Relaxed structures from a DFT study of Mo on Si's site at the Si core of the basal 90° Shockley partial in SiC (P63mc)

They can include metastable forms and reference structures, such as a clean host or a free molecule. Learned potentials proposed many of the starting structures, and made any amorphous part.

The defect in the dipole's cell (C448MoSi447, net moment 2 μB), relaxed in r2SCAN:
896
Lattice="19.5527 -20.1928 -1.5565 17.7566 20.1928 1.5522 0 0 12.3107" pbc="T T T"
Si 8.974 -2.385 -0.185
C 8.889 -5.502 -0.063
C 17.578 -17.965 -0.017
Si 19.37 -17.343 -0.011
C 19.455 -15.45 -0.012
Si 15.941 -14.794 -0.014
Si 21.244 -14.825 -0.012
C 15.972 -12.903 -0.013
C 21.284 -12.923 -0.013
Si 14.209 -12.271 -0.014
Si 19.513 -12.289 -0.012
Si 24.853 -12.313 -0.019
C 14.206 -10.398 -0.013
C 19.521 -10.397 -0.011
C 24.866 -10.402 -0.013
Si 12.43 -9.787 -0.015
Si 17.743 -9.765 -0.011
Si 23.084 -9.76 -0.011
Si 28.434 -9.763 -0.015
C 12.412 -7.913 -0.019
C 17.721 -7.873 -0.009
C 23.076 -7.85 -0.007
C 28.442 -7.835 -0.008
Si 8.883 -7.351 -0.036
Si 14.172 -7.281 -0.012
Si 19.49 -7.243 -0.008
Si 24.858 -7.205 -0.006
Si 30.234 -7.207 -0.017
C 14.13 -5.404 -0.008
C 19.437 -5.352 -0.004
C 24.83 -5.294 -0.001
C 30.259 -5.289 -0.021
Si 10.644 -4.885 -0.019
Si 5.408 -4.811 -0.022
Si 15.875 -4.748 -0.004
Si 21.202 -4.71 -0.005
Si 32.079 -4.688 -0.013
Si 26.623 -4.629 0.026
C 10.652 -3.054 -0.008
C 5.49 -2.925 -0.019
C 15.774 -2.857 0.004
C 21.089 -2.814 -0.004
C 32.159 -2.782 -0.019
Si 13.989 -2.253 0.005
Si 3.789 -2.238 0.01
Si 19.268 -2.199 0
Si 24.668 -2.154 0.002
Si 30.369 -2.106 -0.033
C 13.784 -0.366 0.03
C 19.057 -0.313 0.002
C 36.009 -0.303 -0.008
C 26.573 -2.699 0.077
C 4.054 -0.346 0.07
Si 5.932 0.243 0.122
Si 11.991 0.229 0.072
Si 27.155 0.565 0.307
Si 9.406 0.205 1.202
C 8.072 -3.027 1.362
C 8.968 2.095 1.413
C 20.231 -17.981 1.531
C 22.12 -15.467 1.528
C 16.807 -15.432 1.524
Si 23.92 -14.853 1.521
Si 18.585 -14.809 1.525
C 13.329 -12.879 1.526
C 18.624 -12.913 1.526
C 23.954 -12.942 1.521
Si 16.858 -12.281 1.525
Si 22.179 -12.298 1.525
C 11.551 -10.405 1.526
C 16.86 -10.398 1.526
C 22.191 -10.398 1.528
C 27.54 -10.411 1.523
Si 9.774 -9.804 1.522
Si 15.085 -9.774 1.526
Si 20.409 -9.764 1.529
Si 25.761 -9.759 1.526
C 9.765 -7.939 1.51
C 15.063 -7.891 1.526
C 20.391 -7.864 1.531
C 25.762 -7.837 1.532
Si 11.53 -7.322 1.525
Si 16.825 -7.256 1.53
Si 22.167 -7.23 1.532
Si 27.549 -7.192 1.535
C 6.256 -5.454 1.515
C 11.509 -5.462 1.529
C 16.773 -5.371 1.534
C 22.119 -5.335 1.535
C 27.555 -5.273 1.547
Si 8.029 -4.875 1.457
Si 13.242 -4.785 1.53
Si 18.527 -4.727 1.535
Si 23.893 -4.685 1.538
Si 29.38 -4.654 1.532
C 2.888 -2.87 1.54
C 13.168 -2.895 1.543
C 18.414 -2.833 1.539
C 23.787 -2.787 1.543
C 29.443 -2.754 1.53
Si 6.372 -2.358 1.526
Si 11.396 -2.31 1.527
Si 16.611 -2.216 1.545
Si 21.946 -2.179 1.539
Si 33.113 -2.172 1.524
C 1.344 -0.317 1.549
C 21.698 -0.295 1.537
C 33.355 -0.28 1.496
Si 19.896 0.327 1.544
Si 35.158 0.337 1.521
Si 29.9 0.405 1.509
Mo 24.998 0.529 1.492
C 3.353 2.193 1.55
C 19.728 2.22 1.545
C 30.08 2.296 1.548
Si 5.182 2.796 1.544
Si 10.753 2.757 1.516
Si 16.155 2.822 1.548
Si 21.473 2.864 1.544
Si 31.857 2.897 1.538
C 5.249 4.696 1.535
C 10.689 4.66 1.531
C 16.069 4.713 1.544
C 21.4 4.75 1.546
C 31.923 4.783 1.539
Si 7.057 5.306 1.508
Si 12.47 5.316 1.54
Si 17.839 5.355 1.544
Si 23.149 5.41 1.55
Si 28.438 5.473 1.542
C 7.078 7.228 1.527
C 12.444 7.226 1.541
C 17.799 7.251 1.544
C 23.12 7.287 1.546
C 28.433 7.335 1.539
Si 10.655 7.853 1.538
Si 16.014 7.87 1.543
Si 21.343 7.89 1.544
Si 26.655 7.921 1.545
C 10.659 9.771 1.542
C 16.007 9.765 1.544
C 21.329 9.767 1.542
C 26.645 9.782 1.537
Si 14.23 10.402 1.544
Si 19.558 10.397 1.543
Si 24.868 10.386 1.539
C 14.251 12.309 1.546
C 19.572 12.288 1.544
C 24.866 12.253 1.534
Si 16.04 12.93 1.546
Si 21.347 12.9 1.541
C 16.095 14.825 1.548
C 21.389 14.782 1.542
Si 17.891 15.45 1.548
Si 27.643 -2.091 1.598
C 11.155 -0.42 1.593
C 16.392 -0.331 1.561
Si 3.151 0.302 1.566
Si 14.57 0.285 1.585
C 14.383 2.178 1.551
C 24.935 2.517 1.551
Si 26.697 3.008 1.583
C 26.685 4.868 1.566
C 18.003 17.347 1.554
Si 16.255 17.995 1.55
C 28.101 -0.23 1.71
C 6.745 -0.522 1.758
C 8.277 -0.526 2.471
Si 8.808 -2.357 2.905
Si 8.883 -7.338 3.045
C 8.878 -5.478 3.02
Si 10.618 -4.83 3.049
C 30.797 -0.246 2.999
Si 32.55 0.362 3.043
Si 7.942 2.718 2.971
C 7.955 4.641 3.026
C 17.574 -17.965 3.061
Si 19.366 -17.342 3.066
C 19.453 -15.449 3.065
Si 15.951 -14.782 3.064
Si 21.241 -14.824 3.065
C 15.978 -12.897 3.066
C 21.282 -12.922 3.064
Si 14.21 -12.275 3.066
Si 19.511 -12.29 3.065
Si 24.855 -12.315 3.058
C 14.208 -10.402 3.066
C 19.52 -10.398 3.067
C 24.867 -10.403 3.065
Si 12.433 -9.791 3.063
Si 17.742 -9.767 3.067
Si 23.084 -9.761 3.067
Si 28.433 -9.763 3.065
C 12.419 -7.923 3.059
C 17.72 -7.874 3.068
C 23.076 -7.851 3.07
C 28.442 -7.834 3.075
Si 14.174 -7.282 3.063
Si 19.489 -7.244 3.07
Si 24.858 -7.206 3.071
Si 30.234 -7.206 3.075
C 14.133 -5.405 3.065
C 19.435 -5.354 3.074
C 24.83 -5.297 3.076
C 30.26 -5.289 3.082
Si 5.409 -4.817 3.064
Si 15.874 -4.746 3.072
Si 21.2 -4.713 3.075
Si 32.085 -4.696 3.073
Si 26.622 -4.629 3.079
C 5.496 -2.939 3.072
C 10.575 -2.935 3.057
C 15.771 -2.853 3.08
C 21.084 -2.818 3.077
C 32.176 -2.8 3.075
C 26.571 -2.698 3.085
Si 3.784 -2.248 3.079
Si 13.98 -2.247 3.087
Si 19.265 -2.2 3.079
Si 24.676 -2.167 3.087
Si 30.403 -2.111 3.064
C 13.699 -0.365 3.142
C 3.972 -0.35 3.108
C 19.047 -0.315 3.078
C 35.999 -0.302 3.071
Si 5.766 0.24 3.145
Si 0.503 0.321 3.091
Si 17.247 0.311 3.089
Si 22.525 0.351 3.084
C 6.069 2.131 3.067
C 11.663 2.12 3.087
C 17.071 2.204 3.084
C 22.356 2.246 3.09
C 32.707 2.256 3.07
C 27.53 2.389 3.144
Si 2.487 2.829 3.091
Si 13.454 2.783 3.091
Si 18.826 2.843 3.082
Si 34.484 2.87 3.072
Si 24.067 2.952 3.12
Si 29.28 3.005 3.087
C 13.378 4.681 3.081
C 18.743 4.73 3.082
C 24.03 4.819 3.108
C 29.304 4.857 3.078
Si 9.759 5.278 3.065
Si 15.158 5.335 3.083
Si 20.502 5.374 3.084
Si 31.074 5.44 3.078
Si 25.79 5.451 3.101
C 9.759 7.207 3.075
C 15.123 7.239 3.082
C 20.464 7.263 3.083
C 25.772 7.317 3.088
Si 7.979 7.861 3.07
Si 13.334 7.86 3.082
Si 18.684 7.879 3.082
Si 23.995 7.907 3.085
Si 29.314 7.925 3.08
C 13.332 9.767 3.083
C 18.672 9.766 3.082
C 23.984 9.773 3.079
Si 11.553 10.418 3.081
Si 16.899 10.4 3.082
Si 22.211 10.393 3.08
C 11.568 12.343 3.085
C 16.919 12.298 3.084
C 22.217 12.272 3.079
Si 18.699 12.919 3.083
Si 23.99 12.87 3.073
Si 13.366 12.952 3.083
C 18.753 14.809 3.086
C 13.41 14.852 3.084
Si 20.538 15.428 3.084
Si 15.22 15.468 3.086
C 15.325 17.367 3.086
Si 18.91 17.979 3.093
C 24.332 -0.331 3.18
Si 11.82 0.22 3.188
Si 27.847 0.57 3.432
Si 8.339 0.214 4.293
C 8.057 -3.005 4.496
Si 29.956 0.54 4.463
C 8.796 2.081 4.503
C 20.231 -17.979 4.604
Si 22.037 -17.36 4.609
C 22.12 -15.466 4.602
C 16.806 -15.434 4.603
Si 23.92 -14.851 4.596
Si 18.585 -14.81 4.605
C 13.324 -12.887 4.604
C 18.624 -12.914 4.605
C 23.954 -12.941 4.597
Si 16.858 -12.281 4.605
Si 22.179 -12.298 4.602
C 11.551 -10.407 4.601
C 16.86 -10.397 4.606
C 22.191 -10.398 4.605
C 27.54 -10.413 4.6
Si 9.774 -9.805 4.597
Si 15.085 -9.773 4.604
Si 20.408 -9.765 4.606
Si 25.761 -9.759 4.604
C 9.766 -7.942 4.583
C 15.063 -7.889 4.604
C 20.391 -7.865 4.609
C 25.761 -7.836 4.61
Si 11.529 -7.32 4.589
Si 16.824 -7.256 4.607
Si 22.167 -7.232 4.61
Si 27.544 -7.184 4.614
C 6.257 -5.46 4.596
C 11.507 -5.456 4.582
C 16.772 -5.371 4.611
C 22.12 -5.337 4.614
C 27.534 -5.25 4.627
Si 8.021 -4.866 4.556
Si 13.248 -4.796 4.604
Si 18.526 -4.727 4.613
Si 23.898 -4.692 4.622
Si 29.338 -4.607 4.609
C 2.89 -2.865 4.62
C 13.182 -2.917 4.615
C 18.412 -2.834 4.617
C 23.797 -2.804 4.631
C 29.335 -2.632 4.604
Si 11.415 -2.363 4.627
Si 6.376 -2.298 4.608
Si 16.611 -2.217 4.62
Si 21.945 -2.182 4.617
Si 33.124 -2.174 4.604
C 1.359 -0.317 4.638
C 16.405 -0.331 4.627
C 21.668 -0.3 4.608
C 33.354 -0.281 4.597
Si 14.595 0.287 4.642
Si 19.879 0.326 4.616
Si 35.155 0.337 4.611
C 3.368 2.188 4.633
C 14.398 2.181 4.625
C 19.719 2.22 4.622
C 24.957 2.279 4.64
C 30.14 2.39 4.614
Si 10.684 2.684 4.599
Si 5.202 2.781 4.627
Si 16.162 2.825 4.623
Si 21.461 2.866 4.625
Si 31.891 2.937 4.612
C 10.655 4.619 4.611
C 5.256 4.686 4.615
C 16.073 4.714 4.621
C 21.394 4.753 4.624
C 26.663 4.837 4.645
C 31.942 4.809 4.615
Si 7.064 5.293 4.588
Si 12.453 5.295 4.617
Si 17.841 5.357 4.621
Si 23.139 5.426 4.632
Si 28.428 5.451 4.627
C 7.081 7.22 4.604
C 12.436 7.215 4.618
C 17.8 7.252 4.621
C 23.114 7.298 4.625
C 28.427 7.319 4.62
Si 10.653 7.854 4.615
Si 16.014 7.871 4.62
Si 21.339 7.894 4.622
Si 26.653 7.918 4.624
C 10.658 9.772 4.619
C 16.007 9.766 4.621
C 21.327 9.77 4.62
C 26.645 9.778 4.615
Si 14.23 10.405 4.621
Si 19.557 10.398 4.621
Si 24.869 10.388 4.616
C 14.251 12.312 4.622
C 19.571 12.288 4.622
C 24.867 12.258 4.611
Si 16.04 12.931 4.622
Si 21.346 12.899 4.619
C 16.094 14.826 4.624
C 21.388 14.78 4.621
Si 17.891 15.452 4.625
C 18.002 17.35 4.631
Si 16.251 17.995 4.627
Si 27.38 -2.067 4.677
C 6.593 -0.402 4.687
Si 3.179 0.297 4.665
Si 25.111 0.369 4.668
Si 26.668 2.977 4.671
C 11.025 -0.533 4.837
C 26.893 -0.234 4.806
C 9.482 -0.554 5.513
Si 8.974 -2.385 5.97
C 17.581 -17.965 6.137
Si 19.371 -17.343 6.143
C 19.456 -15.45 6.143
Si 15.941 -14.794 6.141
Si 21.244 -14.825 6.143
C 15.971 -12.904 6.142
C 21.284 -12.923 6.142
Si 14.207 -12.273 6.141
Si 19.513 -12.29 6.143
Si 24.853 -12.313 6.136
C 14.206 -10.399 6.141
C 19.521 -10.398 6.144
C 24.866 -10.403 6.142
Si 12.43 -9.787 6.14
Si 17.743 -9.766 6.144
Si 23.084 -9.761 6.145
Si 28.434 -9.764 6.14
C 12.412 -7.914 6.136
C 17.72 -7.874 6.146
C 23.075 -7.851 6.149
C 28.443 -7.836 6.147
Si 8.883 -7.35 6.119
Si 14.171 -7.281 6.143
Si 19.489 -7.244 6.148
Si 30.235 -7.208 6.138
C 8.89 -5.502 6.092
C 14.13 -5.404 6.147
C 30.261 -5.29 6.133
Si 10.644 -4.885 6.136
Si 5.408 -4.811 6.133
Si 32.081 -4.69 6.142
C 10.653 -3.054 6.147
C 5.49 -2.925 6.136
C 32.163 -2.784 6.136
Si 30.375 -2.108 6.122
C 36.009 -0.303 6.144
C 30.643 -0.216 6.067
Si 22.482 0.347 6.148
Si 32.495 0.372 6.116
C 11.689 2.121 6.143
C 32.699 2.257 6.149
Si 7.953 2.722 6.09
C 7.958 4.644 6.126
Si 9.76 5.282 6.145
Si 7.979 7.861 6.147
Si 24.859 -7.208 6.152
C 19.434 -5.354 6.152
C 24.831 -5.3 6.161
Si 15.874 -4.748 6.151
Si 21.199 -4.713 6.153
Si 26.618 -4.625 6.188
C 15.774 -2.856 6.159
C 21.08 -2.817 6.156
C 26.562 -2.69 6.248
Si 13.989 -2.253 6.16
Si 3.789 -2.238 6.165
Si 19.262 -2.2 6.157
Si 24.637 -2.129 6.184
C 13.784 -0.366 6.184
C 4.054 -0.346 6.225
C 19.045 -0.314 6.164
C 24.224 -0.272 6.151
Si 11.991 0.229 6.227
Si 0.498 0.322 6.164
Si 17.236 0.31 6.172
C 6.099 2.14 6.183
C 17.067 2.204 6.166
C 22.345 2.245 6.158
C 27.516 2.358 6.221
Si 13.466 2.795 6.154
Si 18.824 2.841 6.163
Si 24.064 2.936 6.16
Si 29.27 2.95 6.169
Si 34.482 2.868 6.154
C 13.383 4.688 6.157
C 18.741 4.729 6.162
C 24.028 4.806 6.16
C 29.295 4.823 6.164
Si 15.161 5.339 6.158
Si 20.5 5.374 6.163
Si 25.783 5.447 6.177
Si 31.065 5.427 6.156
C 9.76 7.209 6.152
C 15.124 7.24 6.159
C 20.463 7.263 6.161
C 25.769 7.314 6.164
Si 13.335 7.859 6.156
Si 18.683 7.879 6.161
Si 23.994 7.908 6.163
Si 29.312 7.923 6.157
C 13.334 9.765 6.158
C 18.672 9.766 6.16
C 23.984 9.774 6.157
Si 11.556 10.414 6.158
Si 16.898 10.4 6.16
Si 22.211 10.393 6.158
C 11.574 12.331 6.162
C 16.918 12.298 6.161
C 22.217 12.272 6.157
Si 13.369 12.949 6.163
Si 18.699 12.92 6.161
Si 23.991 12.868 6.152
C 13.416 14.848 6.165
C 18.753 14.81 6.163
Si 20.539 15.431 6.162
Si 15.224 15.467 6.164
C 15.332 17.365 6.166
Si 18.912 17.98 6.173
Si 5.932 0.243 6.277
Si 27.174 0.543 6.524
Si 9.406 0.205 7.357
C 8.072 -3.026 7.518
Si 8.029 -4.875 7.612
C 33.36 -0.281 7.649
Si 25.083 0.535 7.574
C 8.968 2.095 7.568
C 20.232 -17.981 7.686
C 22.12 -15.467 7.684
C 16.809 -15.432 7.679
Si 23.92 -14.853 7.677
Si 18.586 -14.809 7.68
C 13.328 -12.879 7.681
C 18.624 -12.913 7.681
C 23.954 -12.942 7.677
Si 16.858 -12.281 7.68
Si 22.179 -12.298 7.681
C 11.55 -10.406 7.679
C 16.861 -10.397 7.681
C 22.191 -10.398 7.683
C 27.541 -10.413 7.678
Si 9.774 -9.804 7.677
Si 15.085 -9.774 7.681
Si 20.408 -9.765 7.684
Si 25.761 -9.761 7.682
C 9.765 -7.939 7.665
C 15.063 -7.892 7.681
C 20.39 -7.865 7.686
C 25.764 -7.841 7.688
Si 11.53 -7.322 7.68
Si 16.824 -7.256 7.685
Si 22.167 -7.231 7.688
Si 27.55 -7.193 7.69
C 6.256 -5.454 7.67
C 11.509 -5.462 7.684
C 16.771 -5.371 7.689
C 22.117 -5.337 7.692
C 27.558 -5.274 7.702
Si 13.242 -4.785 7.686
Si 18.525 -4.728 7.691
Si 23.891 -4.686 7.696
Si 29.385 -4.659 7.687
C 2.888 -2.87 7.696
C 13.168 -2.895 7.699
C 18.41 -2.835 7.696
C 23.772 -2.793 7.703
C 29.456 -2.761 7.685
Si 6.372 -2.357 7.681
Si 11.396 -2.31 7.682
Si 16.608 -2.216 7.701
Si 21.935 -2.18 7.698
Si 33.117 -2.173 7.679
C 11.155 -0.42 7.748
C 1.343 -0.317 7.704
C 16.388 -0.331 7.719
C 21.685 -0.296 7.7
Si 3.151 0.302 7.721
Si 14.568 0.285 7.741
Si 19.888 0.327 7.704
Si 35.161 0.336 7.675
Si 29.933 0.394 7.667
C 3.353 2.193 7.705
C 14.382 2.178 7.707
C 19.724 2.22 7.702
C 30.087 2.289 7.705
C 24.913 2.388 7.709
Si 5.182 2.796 7.699
Si 10.753 2.757 7.671
Si 16.153 2.822 7.704
Si 21.468 2.865 7.7
Si 31.861 2.895 7.693
C 5.249 4.696 7.69
C 10.689 4.659 7.687
C 16.068 4.713 7.699
C 21.396 4.751 7.702
C 31.923 4.781 7.694
C 26.666 4.852 7.724
Si 7.057 5.306 7.664
Si 12.47 5.316 7.696
Si 17.838 5.356 7.7
Si 23.147 5.407 7.706
Si 28.428 5.462 7.698
C 7.078 7.227 7.682
C 12.445 7.226 7.696
C 17.798 7.251 7.699
C 23.118 7.286 7.701
C 28.427 7.326 7.695
Si 10.655 7.853 7.693
Si 16.013 7.87 7.699
Si 21.342 7.89 7.699
Si 26.652 7.92 7.7
C 10.659 9.771 7.697
C 16.007 9.765 7.699
C 21.329 9.767 7.697
C 26.645 9.781 7.692
Si 14.229 10.402 7.699
Si 19.558 10.397 7.698
Si 24.868 10.387 7.694
C 14.251 12.309 7.701
C 19.571 12.288 7.699
C 24.866 12.254 7.689
Si 16.04 12.93 7.701
Si 21.347 12.9 7.697
C 16.095 14.824 7.703
C 21.389 14.782 7.697
Si 17.891 15.45 7.703
C 18.004 17.347 7.709
Si 16.255 17.995 7.704
Si 27.662 -2.096 7.758
Si 26.664 2.998 7.75
C 6.745 -0.522 7.913
C 28.166 -0.241 7.874
C 8.277 -0.526 8.627
Si 8.808 -2.357 9.061
Si 7.942 2.718 9.127
C 17.575 -17.964 9.218
Si 19.367 -17.342 9.222
C 19.453 -15.449 9.22
Si 15.953 -14.78 9.219
Si 21.242 -14.824 9.22
C 15.98 -12.895 9.22
C 21.283 -12.922 9.22
Si 14.212 -12.273 9.22
Si 19.512 -12.289 9.221
Si 24.855 -12.315 9.214
C 14.208 -10.401 9.22
C 19.52 -10.398 9.223
C 24.867 -10.404 9.22
Si 12.433 -9.791 9.217
Si 17.742 -9.767 9.222
Si 23.085 -9.761 9.222
Si 28.434 -9.764 9.22
C 12.419 -7.923 9.214
C 17.719 -7.875 9.224
C 23.076 -7.851 9.226
C 28.443 -7.835 9.229
Si 8.883 -7.337 9.2
Si 14.174 -7.282 9.218
Si 19.488 -7.244 9.226
Si 24.86 -7.208 9.225
Si 30.235 -7.208 9.23
C 8.878 -5.478 9.175
C 14.133 -5.405 9.221
C 19.433 -5.355 9.229
C 24.834 -5.3 9.227
C 30.263 -5.291 9.238
Si 5.409 -4.817 9.22
Si 10.618 -4.83 9.205
Si 15.874 -4.746 9.228
Si 21.198 -4.712 9.231
Si 32.088 -4.698 9.228
Si 26.622 -4.628 9.23
C 5.495 -2.939 9.228
C 10.575 -2.935 9.212
C 15.77 -2.853 9.237
C 21.078 -2.819 9.235
C 32.183 -2.803 9.23
C 26.573 -2.696 9.229
Si 3.784 -2.248 9.235
Si 13.979 -2.247 9.243
Si 19.262 -2.201 9.236
Si 24.683 -2.126 9.204
Si 30.414 -2.113 9.22
C 19.043 -0.316 9.236
C 35.999 -0.302 9.227
C 24.412 -0.24 9.152
C 30.823 -0.25 9.161
Si 0.503 0.321 9.246
Si 17.245 0.311 9.246
Si 22.557 0.358 9.212
Si 32.565 0.361 9.201
C 6.069 2.13 9.222
C 11.662 2.12 9.242
C 17.07 2.204 9.24
C 22.357 2.247 9.24
C 32.715 2.256 9.225
Si 2.487 2.829 9.247
Si 13.453 2.783 9.247
Si 18.825 2.844 9.238
Si 34.488 2.871 9.227
Si 29.282 3.004 9.239
C 7.955 4.641 9.181
C 13.378 4.681 9.237
C 18.741 4.731 9.238
C 29.303 4.856 9.232
Si 9.759 5.278 9.221
Si 15.158 5.335 9.239
Si 20.5 5.376 9.239
Si 31.074 5.44 9.232
C 9.759 7.207 9.231
C 15.123 7.239 9.238
C 20.463 7.264 9.238
C 25.77 7.318 9.243
Si 7.979 7.86 9.225
Si 13.334 7.86 9.237
Si 18.683 7.879 9.237
Si 23.994 7.91 9.238
Si 29.312 7.923 9.234
C 13.333 9.767 9.238
C 18.672 9.766 9.237
C 23.984 9.775 9.233
Si 11.554 10.418 9.237
Si 16.898 10.4 9.238
Si 22.211 10.393 9.236
C 11.569 12.342 9.24
C 16.918 12.298 9.239
C 22.217 12.273 9.235
Si 18.699 12.919 9.239
Si 23.99 12.871 9.228
Si 13.367 12.951 9.239
C 18.753 14.809 9.241
C 13.412 14.851 9.239
Si 20.538 15.428 9.239
Si 15.222 15.467 9.241
C 15.328 17.366 9.241
Si 18.91 17.979 9.248
C 13.698 -0.365 9.298
C 3.972 -0.35 9.264
Si 5.765 0.24 9.301
Si 11.82 0.22 9.344
C 27.532 2.382 9.29
Si 24.073 2.933 9.256
C 24.031 4.805 9.254
Si 25.783 5.452 9.257
Si 27.891 0.569 9.568
Si 8.339 0.214 10.449
Si 29.975 0.548 10.616
C 9.766 -7.941 10.738
Si 11.529 -7.32 10.744
C 11.507 -5.456 10.738
Si 8.021 -4.866 10.711
C 8.057 -3.006 10.651
C 21.695 -0.294 10.744
Si 25.15 0.379 10.731
C 8.796 2.081 10.658
Si 7.064 5.293 10.743
C 20.23 -17.979 10.76
Si 22.037 -17.36 10.765
C 22.119 -15.466 10.758
C 16.806 -15.434 10.758
Si 23.919 -14.851 10.752
Si 18.585 -14.81 10.761
C 13.328 -12.883 10.759
C 18.624 -12.914 10.76
C 23.954 -12.941 10.753
Si 16.858 -12.28 10.761
Si 22.179 -12.298 10.758
C 11.552 -10.404 10.756
C 16.86 -10.397 10.762
C 22.191 -10.398 10.761
C 27.54 -10.413 10.755
Si 9.775 -9.804 10.752
Si 15.085 -9.772 10.759
Si 20.409 -9.764 10.761
Si 25.761 -9.759 10.759
C 15.062 -7.889 10.759
C 20.392 -7.864 10.764
C 25.762 -7.836 10.765
Si 16.824 -7.256 10.763
Si 22.169 -7.229 10.765
Si 27.545 -7.185 10.768
C 6.257 -5.46 10.752
C 16.772 -5.371 10.767
C 22.123 -5.334 10.768
C 27.537 -5.252 10.778
Si 13.248 -4.797 10.76
Si 18.526 -4.727 10.769
Si 23.902 -4.684 10.762
Si 29.34 -4.608 10.762
C 2.89 -2.865 10.776
C 13.181 -2.917 10.77
C 18.411 -2.835 10.774
C 23.809 -2.789 10.752
C 29.339 -2.634 10.754
Si 11.415 -2.363 10.782
Si 6.376 -2.298 10.764
Si 16.611 -2.217 10.776
Si 21.953 -2.177 10.765
Si 33.126 -2.174 10.762
Si 27.39 -2.068 10.815
C 6.593 -0.402 10.843
C 1.359 -0.317 10.794
C 16.404 -0.331 10.784
C 33.358 -0.281 10.759
Si 3.179 0.297 10.821
Si 14.595 0.287 10.798
Si 19.893 0.327 10.763
Si 35.158 0.338 10.77
C 3.368 2.188 10.789
C 14.398 2.181 10.78
C 19.722 2.22 10.775
C 24.966 2.286 10.784
C 30.152 2.397 10.764
Si 10.683 2.684 10.755
Si 5.202 2.781 10.782
Si 16.162 2.825 10.779
Si 21.463 2.867 10.773
Si 31.899 2.94 10.765
Si 26.677 2.986 10.816
C 10.655 4.619 10.766
C 5.256 4.686 10.77
C 16.073 4.714 10.777
C 21.395 4.754 10.776
C 26.666 4.844 10.796
C 31.946 4.813 10.769
Si 12.453 5.295 10.773
Si 17.841 5.357 10.777
Si 23.14 5.427 10.777
Si 28.43 5.455 10.78
C 7.081 7.22 10.76
C 12.437 7.215 10.774
C 17.8 7.252 10.777
C 23.114 7.299 10.776
C 28.428 7.323 10.775
Si 10.653 7.853 10.77
Si 16.015 7.871 10.776
Si 21.339 7.894 10.776
Si 26.653 7.92 10.778
C 10.659 9.771 10.774
C 16.007 9.766 10.776
C 21.327 9.77 10.775
C 26.645 9.78 10.769
Si 14.23 10.405 10.776
Si 19.556 10.398 10.776
Si 24.869 10.388 10.771
C 14.251 12.312 10.778
C 19.57 12.288 10.777
C 24.867 12.258 10.766
Si 16.04 12.931 10.778
Si 21.346 12.899 10.775
C 16.095 14.825 10.779
C 21.388 14.78 10.776
Si 17.891 15.452 10.78
C 18.003 17.35 10.786
Si 16.252 17.995 10.783
C 26.918 -0.239 10.902
C 11.024 -0.533 10.992
C 9.482 -0.554 11.669
C 24.243 -0.321 12.164
C 30.632 -0.212 12.228
Si 7.953 2.722 12.246
Si 0.498 0.322 12.321
Si 17.242 0.311 12.325
Si 22.505 0.355 12.292
Si 32.491 0.373 12.276
C 6.099 2.14 12.338
C 11.689 2.121 12.298
C 17.07 2.204 12.321
C 22.352 2.251 12.308
C 32.699 2.258 12.305
Si 13.466 2.795 12.31
Si 18.827 2.841 12.317
Si 34.482 2.868 12.31
Si 24.065 2.956 12.295
Si 29.285 2.964 12.313
C 7.958 4.644 12.281
C 13.383 4.688 12.312
C 18.743 4.729 12.317
C 24.029 4.822 12.305
C 29.303 4.834 12.316
Si 9.76 5.282 12.3
Si 15.161 5.339 12.313
Si 20.503 5.373 12.317
Si 31.071 5.433 12.309
Si 25.79 5.452 12.331
C 9.76 7.209 12.308
C 15.124 7.24 12.314
C 20.464 7.263 12.316
C 25.772 7.318 12.319
Si 7.979 7.861 12.302
Si 13.335 7.859 12.312
Si 18.684 7.879 12.316
Si 23.995 7.908 12.316
Si 29.315 7.927 12.311
C 13.334 9.765 12.313
C 18.672 9.766 12.315
C 23.984 9.774 12.311
Si 11.556 10.413 12.314
Si 16.898 10.4 12.316
Si 22.211 10.392 12.313
C 11.574 12.331 12.318
C 16.918 12.298 12.317
C 22.217 12.272 12.312
Si 13.369 12.948 12.319
Si 18.699 12.92 12.316
Si 23.991 12.868 12.307
C 13.417 14.848 12.322
C 18.753 14.81 12.318
Si 20.539 15.431 12.318
Si 15.224 15.466 12.32
C 15.333 17.365 12.323
Si 18.912 17.98 12.329
C 27.54 2.381 12.353
